Relaxed crystal structures

LaF3 (P63cm), relaxed in r2SCAN:
{"group": "P6_3cm", "cell": {"a": 7.18, "c": 7.348}, "sites": [["La", "6c", 0.3267, 0, 0.75], ["F", "2a", 0, 0, 0.3217], ["F", "4b", "1/3", "2/3", 0.2038], ["F", "6c", 0.2803, 0, 0.0812], ["F", "6c", 0.3755, 0, 0.4186]]}

BaLaF5 (R3m), relaxed in r2SCAN:
{"group": "R3m", "cell": {"a": 4.221, "c": 20.866}, "sites": [["La", "3a", 0, 0, 0], ["Ba", "3a", 0, 0, 0.5102], ["F", "3a", 0, 0, 0.1153], ["F", "3a", 0, 0, 0.2646], ["F", "3a", 0, 0, 0.3845], ["F", "3a", 0, 0, 0.656], ["F", "3a", 0, 0, 0.8823]]}

BaLaF5 (Cm), relaxed in r2SCAN:
{"group": "Cm", "cell": {"a": 7.341, "b": 12.736, "c": 7.46, "beta": 109.2}, "sites": [["Ba", "2a", 0, 0, 0], ["Ba", "4b", 0.0053, 0.3338, 0.0116], ["La", "2a", 0.5236, 0, 0.5198], ["La", "4b", -0.0016, 0.1569, 0.52], ["F", "2a", 0.1612, 0, 0.3823], ["F", "2a", 0.1306, 0, 0.7084], ["F", "2a", 0.3906, 0, 0.1687], ["F", "2a", 0.5841, 0, 0.8639], ["F", "2a", 0.7961, 0, 0.3932], ["F", "4b", 0.1098, 0.3155, 0.3819], ["F", "4b", 0.1413, 0.1846, 0.8676], ["F", "4b", 0.2891, 0.3864, 0.7072], ["F", "4b", 0.3665, 0.1669, 0.5986], ["F", "4b", 0.3906, 0.3381, 0.169]]}

La5YF18 (C2), relaxed in r2SCAN:
{"group": "C2", "cell": {"a": 12.332, "b": 7.127, "c": 7.282, "beta": 91.02}, "sites": [["Y", "2a", 0, 0.3419, 0], ["La", "4c", 0.829, 0.8205, 0.0007], ["La", "2b", 0, 0.6467, 0.5], ["La", "4c", 0.1688, 0.1628, 0.4972], ["F", "2a", 0, 0.0111, 0], ["F", "2b", 0, -0.0127, 0.5], ["F", "4c", 0.6592, 0.9849, 0.9278], ["F", "4c", 0.6659, -0.0093, 0.4376], ["F", "4c", 0.8185, 0.8667, 0.6705], ["F", "4c", 0.1571, 0.7777, 0.668], ["F", "4c", 0.0244, 0.3215, 0.6796], ["F", "4c", 0.1931, 0.1127, 0.8264], ["F", "4c", 0.8475, 0.212, 0.8414], ["F", "4c", 0.9724, 0.6456, 0.8338]]}

La5YF18 (Cm), relaxed in r2SCAN:
{"group": "Cm", "cell": {"a": 7.097, "b": 12.384, "c": 7.281, "beta": 90.98}, "sites": [["Y", "2a", 0.3267, 0, 0.75], ["La", "4b", 0.84, 0.1627, 0.7569], ["La", "2a", 0.6706, 0, 0.2508], ["La", "4b", 0.1663, 0.1624, 0.2556], ["F", "2a", 0.0044, 0, 0.321], ["F", "2a", 0.0189, 0, 0.8314], ["F", "4b", 0.0014, 0.3323, 0.209], ["F", "4b", 0.9916, 0.3419, 0.7109], ["F", "2a", 0.2962, 0, 0.0741], ["F", "4b", 0.8578, 0.1386, 0.0878], ["F", "2a", 0.7376, 0, 0.5803], ["F", "4b", 0.1455, 0.1343, 0.5916], ["F", "2a", 0.3791, 0, 0.4339], ["F", "4b", 0.8167, 0.1902, 0.4259], ["F", "2a", 0.6217, 0, 0.911], ["F", "4b", 0.1782, 0.1932, 0.9256]]}

La5YF18 (C2), relaxed in PBEsol:
{"group": "C2", "cell": {"a": 12.246, "b": 7.081, "c": 7.237, "beta": 91}, "sites": [["Y", "2a", 0, 0.3419, 0], ["La", "4c", 0.8288, 0.8203, 0.0007], ["La", "2b", 0, 0.6466, 0.5], ["La", "4c", 0.169, 0.163, 0.4973], ["F", "2a", 0, 0.0103, 0], ["F", "2b", 0, -0.0127, 0.5], ["F", "4c", 0.6593, 0.9852, 0.9286], ["F", "4c", 0.6659, -0.0092, 0.4372], ["F", "4c", 0.8179, 0.8676, 0.6707], ["F", "4c", 0.157, 0.7768, 0.6682], ["F", "4c", 0.0251, 0.3221, 0.6793], ["F", "4c", 0.1931, 0.1124, 0.8263], ["F", "4c", 0.8476, 0.2123, 0.8408], ["F", "4c", 0.9721, 0.6458, 0.8334]]}

La5LuF18 (P1), relaxed in PBEsol:
{"group": "P1", "cell": {"a": 7.077, "b": 7.04, "c": 7.222, "alpha": 88.87, "beta": 90.34, "gamma": 119.83}, "sites": [["Lu", "1a", 0.3419, 0, 0], ["La", "1a", 1.0008, 0.3456, -0.0049], ["La", "1a", 0.6545, 0.6641, 0.9935], ["La", "1a", 0.652, -0.0038, 0.4946], ["La", "1a", 1.004, 0.6663, 0.4929], ["La", "1a", 0.3341, 0.3381, 0.4985], ["F", "1a", 0.0216, 0.001, 0.0136], ["F", "1a", 0.993, -0.0002, 0.5257], ["F", "1a", 0.3311, 0.6897, 0.9243], ["F", "1a", 0.6461, 0.315, 0.0588], ["F", "1a", 0.3304, 0.6707, 0.4255], ["F", "1a", 0.6639, 0.3332, 0.5473], ["F", "1a", 0.0633, 0.383, 0.6659], ["F", "1a", 0.7028, 0.6583, 0.3245], ["F", "1a", 0.6087, 0.6726, 0.663], ["F", "1a", 0.9465, 0.3033, 0.3271], ["F", "1a", 0.3158, 0.9537, 0.6777], ["F", "1a", 0.337, 0.0467, 0.3129], ["F", "1a", 0.9234, 0.6222, 0.8202], ["F", "1a", 0.3216, 0.3983, 0.1687], ["F", "1a", 0.3579, 0.296, 0.8384], ["F", "1a", 0.0627, 0.6876, 0.1543], ["F", "1a", 0.7024, 0.0501, 0.8251], ["F", "1a", 0.6111, 0.9475, 0.1593]]}

La5LuF18 (P1), relaxed in r2SCAN:
{"group": "P1", "cell": {"a": 7.129, "b": 7.125, "c": 7.247, "alpha": 89.28, "beta": 90.11, "gamma": 119.99}, "sites": [["Lu", "1a", 0.3419, 0, 0], ["La", "1a", 0.0097, 0.3565, 0.9865], ["La", "1a", 0.656, 0.6733, 0.9851], ["La", "1a", 0.6636, 0.0221, 0.4948], ["La", "1a", 0.0031, 0.6779, 0.4949], ["La", "1a", 0.3471, 0.3549, 0.4978], ["F", "1a", 0.0331, 0.0122, 0.0168], ["F", "1a", 0.0018, 0.0183, 0.4748], ["F", "1a", 0.3377, 0.7025, 0.9031], ["F", "1a", 0.6419, 0.3158, 0.028], ["F", "1a", 0.3388, 0.6887, 0.4507], ["F", "1a", 0.6689, 0.3471, 0.5747], ["F", "1a", 0.0437, 0.3709, 0.6502], ["F", "1a", 0.7022, 0.6322, 0.3098], ["F", "1a", 0.6515, 0.698, 0.6478], ["F", "1a", 0.9235, 0.3287, 0.3129], ["F", "1a", 0.3151, 0.9867, 0.684], ["F", "1a", 0.3717, 0.0803, 0.3118], ["F", "1a", 0.9468, 0.6439, 0.828], ["F", "1a", 0.317, 0.4206, 0.1728], ["F", "1a", 0.3479, 0.335, 0.8365], ["F", "1a", 0.0967, 0.7116, 0.1596], ["F", "1a", 0.7133, 0.0442, 0.8263], ["F", "1a", 0.6067, 0.9417, 0.1604]]}

KLaF4 (Cm), relaxed in r2SCAN:
{"group": "Cm", "cell": {"a": 13.015, "b": 7.577, "c": 6.537, "beta": 120.31}, "sites": [["K", "2a", 0.0157, 0, 0.0378], ["K", "2a", 0.5, 0, 0], ["K", "2a", 0.1751, 0, 0.6841], ["La", "2a", 0.676, 0, 0.6822], ["La", "4b", 0.3414, 0.2499, 0.3487], ["F", "2a", 0.2244, 0, 0.1139], ["F", "2a", 0.9577, 0, 0.3542], ["F", "2a", 0.3394, 0, 0.5769], ["F", "2a", 0.7153, 0, 0.0988], ["F", "2a", 0.4653, 0, 0.3415], ["F", "2a", 0.8467, 0, 0.6064], ["F", "4b", 0.0431, 0.2781, 0.7085], ["F", "4b", 0.1609, 0.2775, 0.3879], ["F", "4b", 0.3229, 0.2759, 0.9485]]}
